Relaxed structures from a DFT study of an O vacancy holding one H in amorphous In-Ga-Zn oxide (In:Ga:Zn = 3:1:2)

They can include metastable forms and reference structures, such as a clean host or a free molecule. Learned potentials proposed many of the starting structures, and made any amorphous part.

A periodic cell (Ga12HIn36O95Zn24, charge +1), relaxed in r2SCAN:
168
Lattice="13.0138 0 0 0 13.0138 0 0 0 13.0138" pbc="T T T"
O 2.134 0.89 0.026
O 12.199 2.805 0.039
O 3.163 3.427 0.379
In 5.247 4.365 0.404
In 8.457 4.454 0.355
O 10.845 0.1 0.468
O 7.639 12.948 0.499
O 4.694 9.611 0.556
O 1.973 8.145 0.688
O 4.747 12.768 0.697
In 1.392 10.069 0.988
O 6.959 3.068 1.124
Zn 10.772 9.288 1.099
O 9.54 10.764 1.245
In 1.068 6.41 1.348
Zn 12.2 11.948 1.28
Ga 9.293 12.606 1.286
O 12.389 5.092 1.357
Zn 10.764 6.132 1.511
Zn 2.974 0.041 1.574
O 7.441 8.293 1.638
O 4.68 7.079 1.724
Ga 12.365 3.269 1.823
Zn 6.199 12.609 1.946
O 12.434 10.002 2.076
O 9.087 5.251 2.175
In 5.499 8.917 2.275
O 2.52 11.253 2.274
In 2.705 3.297 2.39
O 10.4 7.808 2.411
Zn 8.259 10.005 2.36
O 2.432 5.359 2.546
O 4.838 4.251 2.571
O 0.776 2.646 2.72
O 10.838 2.766 2.704
O 6.506 10.853 2.708
O 12.68 12.845 2.902
O 9.263 0.14 3.046
O 3.203 1.311 3.03
Ga 4.671 6.036 3.222
O 0.345 7.016 3.221
In 8.358 7.173 3.186
In 6.277 2.95 3.276
O 6.194 0.813 3.469
In 12.091 8.525 3.645
In 11.095 0.946 3.703
Zn 1.205 1.045 3.854
In 9.704 4.055 3.899
O 6.356 6.533 4
O 4.552 9.299 4.092
O 8.258 9.202 4.181
O 7.995 2.956 4.327
In 2.893 10.707 4.275
Zn 12.871 11.433 4.286
In 1.654 6.015 4.455
O 0.773 9.665 4.505
In 8.05 0.759 4.704
O 8.934 5.868 4.721
In 4.392 0.804 4.79
O 3.704 6.427 4.753
In 6.377 10.557 4.787
O 1.568 12.227 4.96
O 11.368 4.67 5.103
O 12.633 1.409 5.18
O 5.024 2.786 5.233
O 11.145 11.653 5.203
O 1.539 4.155 5.268
O 4.601 11.773 5.306
O 10.942 8.365 5.404
In 9.683 10.159 5.469
O 9.873 1.514 5.567
O 2.537 1.55 5.643
Zn 7.159 5.773 5.585
O 8.03 11.632 5.565
In 4.407 8.051 5.847
Zn 3.196 3.387 5.895
In 12.737 3.346 5.963
In 10.364 6.314 6.137
O 1.209 7.247 6.195
Ga 1.094 9.097 6.218
O 2.91 9.635 6.31
O 6.79 0.806 6.417
O 6.108 9.3 6.472
Ga 1.649 0.221 6.551
In 11.251 0.255 6.641
O 6.637 4.597 6.995
O 8.161 6.854 7.065
In 6.123 2.58 7.184
Zn 9.644 2.595 7.289
Ga 7.582 8.555 7.36
O 9.865 4.586 7.536
O 9.225 9.538 7.473
O 12.881 9.585 7.464
In 4.17 11.044 7.468
O 0.096 12.826 7.503
O 3.665 4.068 7.629
Ga 0.481 6.436 7.645
In 7.634 12.276 7.582
O 11.601 2.175 7.748
O 0.178 4.582 7.724
O 11.674 6.798 7.746
O 4.554 7.188 7.716
O 3.012 12.701 7.659
Zn 5.019 5.377 7.865
Zn 11.158 8.71 7.923
O 9.6 12.78 7.888
O 1.473 2.112 8.443
O 8.087 2.632 8.52
In 8.021 5.194 8.603
O 5.898 11.67 8.576
In 0.143 11.181 8.723
O 5.061 1.825 8.838
In 2.014 4.114 8.841
Zn 3.133 1.166 8.916
In 11.386 4.799 8.937
O 1.71 6.333 9.049
Zn 3.382 7.565 9.111
O 7.16 8.695 9.14
Ga 12.805 1.879 9.176
O 3.813 9.7 9.153
O 5.922 4.94 9.629
Zn 10.04 12.417 9.727
O 1.794 11.428 9.827
O 10.775 8.656 9.86
Zn 5.397 0.121 10.011
In 8.895 9.436 9.994
O 11.537 11.296 9.972
Zn 5.001 3.294 10.135
In 5.668 9.674 10.122
Ga 8.359 1.959 10.208
O 12.187 3.346 10.245
O 8.466 11.387 10.287
O 0.661 9.034 10.37
O 12.006 6.082 10.514
Ga 2.392 9.799 10.544
O 12.977 0.693 10.599
O 9.944 1.13 10.576
O 2.945 3.427 10.622
O 3.531 0.591 10.768
Zn 0.911 7.137 10.803
O 7.038 0.883 10.918
H 8.526 4.221 10.893
O 2.932 7.992 10.932
Zn 5.844 6.187 11.033
O 8.473 3.413 11.445
In 10.409 7.15 11.387
In 12.078 9.886 11.354
O 5.673 11.36 11.353
O 5.74 8.057 11.535
In 1.595 12.612 11.516
Zn 7.504 12.109 11.735
O 8.743 8.297 11.759
In 11.483 1.289 11.914
O 5.191 2.654 12.017
Zn 2.607 4.754 11.993
Ga 3.369 1.987 12.093
In 12.232 4.619 12.062
O 4.231 5.753 12.19
O 2.752 10.78 12.188
O 1.035 5.768 12.269
O 10.249 5.443 12.651
O 11.617 8.366 12.667
O 0.143 11.275 12.695
Zn 6.651 1.599 12.792
O 6.905 5.687 12.752
Zn 7.268 7.708 12.804
In 3.904 7.774 12.811
Ga 4.479 11.222 12.773

A periodic cell (Ga12HIn36O95Zn24, charge +1), relaxed in HSE06:
168
Lattice="13.0138 0 0 0 13.0138 0 0 0 13.0138" pbc="T T T"
O 2.153 0.857 0.006
O 12.122 2.817 0.021
In 8.456 4.449 0.343
O 3.179 3.378 0.389
In 5.239 4.319 0.411
O 10.848 0.082 0.466
O 4.682 9.597 0.547
O 7.644 12.967 0.52
O 1.947 8.126 0.672
O 4.741 12.73 0.699
In 1.391 10.054 0.986
O 6.966 3.072 1.119
Zn 10.773 9.287 1.111
O 9.549 10.771 1.296
Zn 12.196 11.927 1.292
Ga 9.297 12.606 1.289
O 12.38 5.094 1.351
In 1.061 6.392 1.351
Zn 10.747 6.128 1.5
Zn 2.985 0.028 1.579
O 7.423 8.292 1.676
Ga 12.353 3.271 1.799
O 4.667 7.12 1.764
Zn 6.203 12.623 1.939
O 12.448 9.976 2.075
O 9.076 5.254 2.166
In 5.483 8.953 2.276
O 2.511 11.23 2.276
In 2.691 3.281 2.384
O 10.405 7.801 2.413
Zn 8.248 10.006 2.378
O 2.401 5.323 2.529
O 4.851 4.268 2.566
O 0.769 2.613 2.654
O 10.851 2.784 2.721
O 6.499 10.864 2.717
O 12.647 12.836 2.916
O 9.284 0.173 3.035
O 3.191 1.312 3.043
Ga 4.73 6.049 3.231
O 0.375 7.018 3.225
In 8.367 7.187 3.211
In 6.279 2.979 3.282
O 6.19 0.853 3.442
In 12.11 8.512 3.638
In 11.1 0.971 3.713
Zn 1.19 1.037 3.832
In 9.709 4.08 3.881
O 6.399 6.496 4.014
O 4.56 9.328 4.098
O 8.265 9.21 4.197
O 8.014 2.972 4.29
In 2.897 10.727 4.28
Zn 12.861 11.441 4.31
In 1.689 6.013 4.441
O 0.766 9.675 4.519
In 8.057 0.789 4.651
O 8.963 5.882 4.726
O 3.718 6.47 4.721
In 4.427 0.841 4.797
In 6.369 10.587 4.789
O 1.574 12.245 4.932
O 11.367 4.664 5.1
O 12.638 1.437 5.169
O 5.041 2.828 5.226
O 1.543 4.149 5.228
O 11.14 11.645 5.23
O 4.598 11.803 5.3
O 10.951 8.359 5.368
In 9.686 10.162 5.468
O 8.022 11.66 5.529
O 9.868 1.495 5.57
Zn 7.195 5.77 5.622
O 2.594 1.541 5.686
In 4.399 8.079 5.846
Zn 3.201 3.394 5.911
In 12.749 3.36 5.945
In 10.4 6.319 6.118
O 1.232 7.243 6.189
Ga 1.105 9.092 6.216
O 6.749 0.853 6.314
O 2.917 9.654 6.303
Ga 1.665 0.21 6.53
O 6.097 9.337 6.467
In 11.23 0.253 6.652
O 6.687 4.613 7.061
O 8.137 6.913 7.053
In 6.179 2.607 7.193
Zn 9.661 2.631 7.293
Ga 7.584 8.616 7.354
O 9.248 9.53 7.438
O 0.095 12.81 7.442
O 9.875 4.608 7.539
O 12.915 9.559 7.491
In 4.211 11.062 7.473
In 7.628 12.394 7.5
O 3.615 4.142 7.619
Ga 0.49 6.437 7.628
O 11.601 2.153 7.749
O 0.179 4.588 7.701
O 11.687 6.81 7.729
O 4.54 7.198 7.691
O 2.964 12.643 7.685
Zn 5.034 5.384 7.879
Zn 11.149 8.724 7.947
O 9.606 12.675 7.888
O 1.462 2.12 8.452
O 8.095 2.409 8.456
O 5.93 11.784 8.515
In 8.078 5.384 8.669
In 0.172 11.201 8.676
O 5.042 1.857 8.791
In 2 4.111 8.847
Zn 3.124 1.157 8.89
In 11.391 4.826 8.918
O 1.689 6.33 9.053
Zn 3.351 7.553 9.08
O 7.145 8.809 9.127
O 3.825 9.725 9.146
Ga 12.797 1.905 9.188
O 5.829 4.947 9.651
Zn 10.052 12.379 9.739
O 10.738 8.671 9.87
O 1.76 11.398 9.855
Zn 5.412 0.15 9.967
O 11.609 11.311 9.952
Zn 4.96 3.292 10.124
In 8.857 9.411 10.073
Ga 8.38 1.918 10.189
O 12.21 3.395 10.213
In 5.604 9.575 10.193
O 0.677 8.99 10.424
O 11.975 6.082 10.513
O 8.643 11.331 10.546
O 12.992 0.731 10.62
O 9.981 1.13 10.553
O 2.912 3.418 10.63
Ga 2.387 9.782 10.555
O 3.542 0.584 10.741
Zn 0.911 7.108 10.818
O 7.05 0.856 10.912
H 8.381 4.182 10.873
O 2.993 8.001 10.92
Zn 5.819 6.136 11.083
In 12.087 9.89 11.325
O 5.674 11.3 11.343
O 8.431 3.381 11.428
In 10.399 7.142 11.382
In 1.585 12.596 11.514
O 5.74 8.009 11.578
O 8.702 8.201 11.759
Zn 7.464 12.09 11.768
In 11.48 1.254 11.923
O 5.186 2.639 12.007
In 12.208 4.616 12.044
Zn 2.601 4.718 12.028
Ga 3.376 1.959 12.077
O 2.75 10.769 12.185
O 1.018 5.735 12.271
O 4.205 5.738 12.266
O 10.239 5.432 12.645
O 11.566 8.404 12.635
O 0.148 11.258 12.706
Zn 6.691 1.626 12.762
O 6.883 5.65 12.785
In 3.889 7.756 12.839
Ga 4.473 11.206 12.759
Zn 7.255 7.66 12.858

A periodic cell (Ga12HIn36O95Zn24, charge +1), relaxed in r2SCAN:
168
Lattice="13.0138 0 0 0 13.0138 0 0 0 13.0138" pbc="T T T"
O 12.242 2.757 0.031
Zn 7.319 7.47 0.007
O 2.127 0.744 0.173
In 8.582 4.298 0.308
O 3.337 3.149 0.375
In 5.326 4.199 0.412
O 10.818 0.128 0.488
O 4.746 9.619 0.466
O 7.617 12.94 0.48
O 1.982 8.096 0.579
O 4.648 12.884 0.601
In 1.347 10.015 0.917
Zn 10.708 9.262 0.97
O 6.995 3.059 1.236
O 12.38 5.095 1.344
In 1.058 6.389 1.282
Zn 12.107 11.879 1.252
Ga 9.264 12.618 1.275
O 9.602 10.791 1.382
Zn 10.749 6.129 1.494
O 7.412 8.313 1.748
Zn 2.869 12.914 1.732
Ga 12.358 3.273 1.801
O 4.7 7.164 1.803
Zn 6.181 12.753 1.866
O 12.433 9.976 1.975
O 9.085 5.266 2.161
In 5.471 9.043 2.252
O 2.545 11.103 2.282
In 2.728 3.268 2.356
O 10.375 7.822 2.361
Zn 8.229 10.048 2.384
O 4.806 4.29 2.544
O 2.375 5.311 2.482
O 0.788 2.645 2.653
O 10.841 2.795 2.708
O 6.472 10.973 2.652
O 12.624 12.811 2.874
O 9.222 0.228 3.02
O 3.127 1.273 3.103
Ga 4.744 6.049 3.238
O 0.392 7.098 3.15
In 6.319 3.079 3.28
In 8.366 7.202 3.254
O 6.178 0.91 3.423
In 12.088 8.581 3.544
Zn 1.093 1.01 3.707
In 11.068 0.957 3.694
In 9.74 4.136 3.882
O 6.425 6.393 4.039
O 4.611 9.36 4.111
O 8.189 9.289 4.229
In 2.873 10.737 4.311
O 8.02 3.09 4.37
In 1.652 6.03 4.38
Zn 12.851 11.504 4.353
O 0.732 9.751 4.487
In 8.024 0.888 4.657
O 3.699 6.484 4.707
In 4.457 0.885 4.776
O 9.002 5.951 4.814
In 6.35 10.684 4.753
O 1.579 12.357 4.909
O 11.476 4.739 5.011
O 12.652 1.468 5.11
O 5.014 2.964 5.083
O 1.527 4.171 5.227
O 11.104 11.749 5.202
O 10.958 8.442 5.298
O 4.557 11.851 5.298
In 9.659 10.24 5.449
O 7.978 11.798 5.516
O 9.847 1.581 5.584
Zn 7.217 5.643 5.632
Zn 3.219 3.516 5.736
In 4.429 8.092 5.836
O 2.854 1.592 5.963
In 12.74 3.369 5.969
In 10.598 6.393 6.039
O 1.175 7.236 6.125
Ga 1.076 9.08 6.155
O 2.89 9.63 6.246
O 6.681 1.056 6.327
Ga 1.669 0.333 6.514
O 5.983 9.569 6.54
In 11.157 0.318 6.683
O 7.789 7.203 6.943
In 5.781 2.743 7.139
O 6.758 4.603 7.147
Zn 9.645 2.751 7.24
O 9.229 9.638 7.419
In 4.211 11.092 7.433
O 0.051 12.964 7.393
O 3.84 4.158 7.471
O 9.887 4.737 7.453
Ga 7.483 8.961 7.451
O 12.968 9.564 7.49
In 7.544 12.564 7.489
O 11.614 2.286 7.693
O 0.215 4.673 7.709
Ga 0.48 6.539 7.653
O 4.611 7.267 7.717
H 8.059 6.779 7.775
O 11.687 6.94 7.763
O 2.694 12.475 7.801
O 9.528 12.727 7.9
Zn 5.16 5.498 7.986
Zn 11.135 8.915 8.07
O 1.444 2.14 8.437
In 0.393 11.312 8.498
O 5.881 11.883 8.457
O 8.267 2.674 8.676
In 2.126 4.15 8.655
O 4.924 1.792 8.798
In 11.381 4.842 8.889
Zn 3.026 1.088 8.986
In 8.068 4.794 9.022
O 1.76 6.445 9.004
Zn 3.275 7.711 8.975
O 3.747 9.79 9.056
Ga 12.769 1.925 9.189
O 7.101 8.985 9.243
O 11.653 11.077 9.571
O 5.895 4.793 9.713
Zn 10.106 12.191 9.674
Zn 5.413 0.123 9.941
O 10.602 8.611 9.922
O 1.636 11.354 10.027
Zn 4.9 3.161 10.213
O 12.077 3.363 10.22
O 10.186 1.007 10.299
Ga 8.566 1.835 10.29
In 5.385 9.361 10.341
O 2.992 3.595 10.408
In 8.735 9.348 10.417
O 12.056 6.063 10.494
O 0.801 8.827 10.528
O 12.96 0.737 10.615
Ga 2.398 9.795 10.624
O 7.165 0.681 10.679
O 3.564 0.503 10.842
Zn 0.863 6.957 10.809
O 3.415 8.21 10.903
O 9.006 11.253 10.975
Zn 5.856 6.011 11.136
In 12.138 9.879 11.178
O 5.662 11.237 11.31
In 10.483 7.101 11.429
In 1.479 12.646 11.599
O 5.918 7.846 11.686
Zn 7.457 12.036 11.7
In 11.371 1.313 11.909
O 5.369 2.454 12.023
O 8.686 2.702 11.959
Zn 2.667 4.489 12.025
In 12.259 4.548 12.03
O 8.832 8.146 12.087
O 1.113 5.614 12.243
O 4.227 5.635 12.321
O 2.71 10.798 12.266
Ga 3.763 1.461 12.484
O 10.313 5.374 12.628
O 11.692 8.405 12.597
O 0.059 11.25 12.64
Zn 7.089 1.707 12.682
Ga 4.454 11.247 12.731
O 6.975 5.506 12.778
In 3.959 7.673 12.882

A periodic cell (Ga12HIn36O95Zn24, charge +1), relaxed in HSE06:
168
Lattice="13.0138 0 0 0 13.0138 0 0 0 13.0138" pbc="T T T"
O 12.225 2.784 0.027
O 2.134 0.723 0.107
In 8.552 4.337 0.323
O 3.318 3.147 0.365
In 5.301 4.203 0.436
O 10.847 0.098 0.504
O 4.657 9.625 0.516
O 7.634 12.957 0.509
O 1.954 8.086 0.568
O 4.649 12.868 0.595
In 1.369 10.006 0.915
Zn 10.727 9.275 1.035
O 6.963 3.085 1.261
O 12.376 5.103 1.339
In 1.053 6.378 1.281
Zn 12.164 11.887 1.287
Ga 9.283 12.615 1.292
O 9.579 10.787 1.388
Zn 10.745 6.141 1.483
Zn 2.84 12.899 1.683
Ga 12.359 3.286 1.801
O 4.68 7.166 1.805
O 7.4 8.304 1.752
Zn 6.178 12.745 1.872
O 12.447 9.956 1.986
O 9.09 5.273 2.161
In 2.697 3.263 2.324
In 5.457 9.031 2.256
O 2.514 11.101 2.285
O 10.38 7.819 2.39
Zn 8.209 10.039 2.388
O 2.354 5.295 2.468
O 4.783 4.267 2.579
O 0.774 2.642 2.669
O 10.84 2.803 2.697
O 6.456 10.955 2.656
O 12.638 12.826 2.91
O 9.251 0.234 3.032
O 3.141 1.272 3.013
O 0.402 7.089 3.15
Ga 4.762 6.046 3.23
In 6.292 3.041 3.29
In 8.367 7.198 3.258
O 6.173 0.891 3.449
In 12.104 8.56 3.565
In 11.086 0.984 3.683
Zn 1.146 1.062 3.831
In 9.72 4.122 3.861
O 6.449 6.347 3.999
O 4.598 9.364 4.112
O 8.192 9.274 4.228
O 8.01 3.076 4.339
In 2.867 10.724 4.308
In 1.677 6.044 4.367
Zn 12.846 11.504 4.367
O 0.708 9.73 4.505
In 4.363 0.87 4.71
In 8.048 0.886 4.659
O 3.709 6.512 4.682
In 6.337 10.7 4.746
O 9.01 5.941 4.808
O 1.584 12.29 4.94
O 11.468 4.691 4.98
O 12.61 1.463 5.133
O 4.991 2.862 5.137
O 1.515 4.219 5.242
O 11.107 11.691 5.247
O 10.957 8.396 5.307
O 4.56 11.873 5.264
In 9.655 10.206 5.449
O 7.979 11.771 5.51
O 9.865 1.562 5.59
Zn 7.222 5.629 5.616
O 2.593 1.604 5.68
Zn 3.183 3.48 5.781
In 4.374 8.117 5.841
In 12.753 3.364 5.96
In 10.627 6.327 6.006
O 1.199 7.257 6.125
Ga 1.059 9.099 6.178
O 2.871 9.659 6.257
O 6.866 1.091 6.398
Ga 1.704 0.268 6.544
O 5.941 9.598 6.531
In 11.208 0.309 6.664
O 7.675 7.199 6.92
In 5.86 2.715 7.13
O 6.761 4.585 7.136
Zn 9.674 2.719 7.27
O 9.941 4.708 7.433
Ga 7.428 8.952 7.433
O 9.188 9.593 7.399
In 4.276 11.109 7.447
O 0.097 12.867 7.393
O 3.802 4.156 7.477
O 12.917 9.542 7.506
In 7.634 12.532 7.483
Ga 0.506 6.513 7.622
O 11.654 2.238 7.705
O 0.228 4.656 7.703
H 7.996 6.776 7.727
O 11.707 6.887 7.722
O 4.571 7.239 7.68
O 2.947 12.652 7.728
O 9.606 12.7 7.914
Zn 5.159 5.474 7.96
Zn 11.093 8.795 8.004
O 1.472 2.144 8.441
O 5.959 11.905 8.449
In 0.245 11.251 8.579
O 8.324 2.713 8.734
In 2.118 4.158 8.672
O 4.984 1.854 8.799
In 11.396 4.854 8.883
Zn 3.076 1.15 9.017
In 8.094 4.827 9.036
O 1.741 6.448 9.006
Zn 3.291 7.689 8.982
O 3.797 9.793 9.047
Ga 12.803 1.952 9.204
O 7.078 8.983 9.226
O 5.905 4.845 9.709
Zn 10.076 12.25 9.739
O 11.655 11.184 9.801
Zn 5.477 0.18 9.899
O 10.619 8.629 9.887
O 1.716 11.396 9.894
Zn 4.922 3.213 10.221
O 12.135 3.408 10.202
In 8.75 9.365 10.327
O 10.192 1.048 10.396
Ga 8.579 1.883 10.35
O 3 3.612 10.405
In 5.396 9.36 10.354
O 12.023 6.084 10.491
O 0.788 8.877 10.535
O 13.008 0.767 10.628
Ga 2.407 9.818 10.569
O 7.185 0.713 10.726
O 3.622 0.512 10.827
Zn 0.839 6.983 10.793
O 3.386 8.215 10.887
O 8.943 11.245 10.942
Zn 5.841 6.015 11.169
In 12.119 9.851 11.254
O 5.686 11.193 11.344
In 10.427 7.095 11.388
In 1.515 12.611 11.539
O 5.858 7.862 11.713
Zn 7.444 12.05 11.728
In 11.452 1.267 11.949
O 8.748 8.102 11.94
O 5.358 2.483 12.039
O 8.629 2.772 11.987
Zn 2.65 4.498 12.023
In 12.234 4.569 12.024
O 1.086 5.621 12.233
O 2.719 10.805 12.205
O 4.207 5.638 12.349
Ga 3.769 1.465 12.465
O 10.297 5.394 12.625
O 11.599 8.389 12.603
Zn 7.079 1.73 12.709
O 0.104 11.238 12.662
Ga 4.452 11.239 12.723
O 6.942 5.524 12.812
In 3.931 7.68 12.878
Zn 7.3 7.499 13.007

A periodic cell (Ga12HIn36O95Zn24, charge +1), relaxed in r2SCAN:
168
Lattice="13.0138 0 0 0 13.0138 0 0 0 13.0138" pbc="T T T"
O 12.225 2.78 0.007
O 2.098 0.705 0.16
In 8.512 4.392 0.242
O 10.81 0.133 0.44
O 3.294 3.154 0.442
In 5.277 4.234 0.46
O 4.696 9.62 0.482
O 7.608 13.002 0.504
O 1.93 8.122 0.645
O 4.624 12.873 0.607
Zn 10.724 9.3 1.041
In 1.335 10.043 0.957
O 6.958 3.122 1.249
Zn 12.154 11.963 1.247
O 12.368 5.076 1.347
In 1.04 6.382 1.312
O 9.542 10.798 1.287
Ga 9.268 12.635 1.266
Zn 10.746 6.128 1.463
O 7.391 8.323 1.649
Ga 12.365 3.247 1.791
O 4.66 7.15 1.775
Zn 2.836 12.932 1.756
Zn 6.152 12.745 1.879
O 12.411 10.008 2.029
O 9.07 5.262 2.099
In 5.452 9.011 2.247
Zn 8.196 10.058 2.325
O 2.541 11.118 2.299
In 2.716 3.279 2.44
O 10.381 7.812 2.357
O 2.394 5.332 2.496
O 4.802 4.285 2.627
O 6.443 10.952 2.65
O 0.78 2.618 2.68
O 10.852 2.757 2.701
O 12.674 12.835 2.877
O 9.254 0.186 3.024
O 3.193 1.272 3.099
Ga 4.713 6.071 3.242
O 0.36 7.046 3.183
In 8.352 7.2 3.16
In 6.299 3.036 3.327
O 6.181 0.877 3.453
In 12.094 8.552 3.571
In 11.094 0.934 3.711
Zn 1.185 1.047 3.846
In 9.72 4.1 3.827
O 6.384 6.523 4.037
O 4.581 9.337 4.108
O 8.226 9.263 4.148
In 2.89 10.719 4.325
Zn 12.873 11.466 4.298
O 8.026 3.023 4.374
In 1.66 6.021 4.408
O 0.768 9.707 4.486
In 8.044 0.821 4.663
O 8.966 5.901 4.685
O 3.7 6.471 4.744
In 6.368 10.604 4.75
In 4.47 0.854 4.857
O 11.409 4.72 5.023
O 1.57 12.276 4.961
O 12.647 1.434 5.158
O 5.075 2.88 5.249
O 1.561 4.134 5.18
O 11.133 11.726 5.172
O 10.947 8.424 5.31
O 4.597 11.799 5.339
In 9.678 10.22 5.406
O 8.008 11.709 5.498
O 9.857 1.525 5.588
Zn 7.222 5.789 5.619
O 2.648 1.571 5.737
Zn 3.234 3.439 5.848
In 12.739 3.376 5.911
In 4.453 8.068 5.851
In 10.448 6.389 6.035
O 1.191 7.253 6.131
Ga 1.087 9.095 6.18
O 6.706 0.887 6.346
O 2.914 9.622 6.309
O 6.124 9.359 6.466
Ga 1.651 0.283 6.559
In 11.2 0.282 6.674
O 8.232 6.999 6.98
O 6.72 4.698 7.129
In 6.152 2.659 7.249
Zn 9.629 2.668 7.29
Ga 7.632 8.684 7.351
O 9.272 9.623 7.4
O 9.932 4.655 7.47
O 12.906 9.567 7.46
In 4.181 11.055 7.469
In 7.581 12.381 7.493
O 0.067 12.875 7.467
O 3.68 4.156 7.559
O 0.2 4.648 7.643
Ga 0.463 6.522 7.619
O 11.601 2.235 7.71
O 11.661 6.874 7.713
O 2.889 12.609 7.739
Zn 5.043 5.416 7.829
O 4.633 7.238 7.753
Zn 11.113 8.8 7.947
O 9.553 12.694 7.887
O 1.452 2.104 8.404
O 8.084 2.614 8.513
O 5.914 11.705 8.527
In 8.289 5.525 8.597
In 0.238 11.216 8.633
In 2.006 4.152 8.739
O 4.975 1.783 8.781
In 11.444 4.815 8.883
Zn 3.044 1.104 8.989
O 1.705 6.415 8.988
Zn 3.332 7.597 9.056
O 7.181 8.854 9.133
O 3.781 9.709 9.148
Ga 12.786 1.883 9.163
H 6.581 4.427 9.738
Zn 10.05 12.349 9.72
O 5.657 4.725 9.797
O 11.598 11.252 9.816
Zn 5.423 0.106 9.934
O 10.699 8.643 9.861
O 1.764 11.411 9.898
Ga 8.437 1.962 10.209
O 12.2 3.377 10.199
In 8.835 9.413 10.203
In 5.575 9.545 10.185
O 10.101 1.179 10.298
Zn 4.688 3.005 10.267
O 0.673 8.962 10.417
O 2.846 3.554 10.491
O 12.056 6.082 10.476
O 12.952 0.725 10.61
Ga 2.361 9.774 10.585
O 7.125 0.73 10.692
O 3.575 0.545 10.848
Zn 0.969 7.074 10.824
O 8.877 11.301 10.85
O 2.998 7.983 10.932
Zn 5.737 6.076 11.165
In 12.057 9.894 11.271
O 5.664 11.296 11.337
In 10.452 7.116 11.366
In 1.497 12.622 11.548
O 5.736 7.952 11.561
Zn 7.449 12.106 11.745
O 8.492 2.863 11.847
O 8.733 8.14 11.836
In 11.377 1.335 11.873
In 12.265 4.59 12.021
O 5.305 2.477 12.071
Zn 2.606 4.488 12.105
O 2.698 10.764 12.218
O 4.169 5.646 12.348
O 1.089 5.671 12.266
Ga 3.731 1.457 12.543
O 10.299 5.406 12.592
O 11.603 8.397 12.627
Zn 7.051 1.764 12.688
O 6.893 5.602 12.742
Ga 4.425 11.239 12.729
O 0.08 11.262 12.67
Zn 7.247 7.597 12.869
In 3.87 7.717 12.852
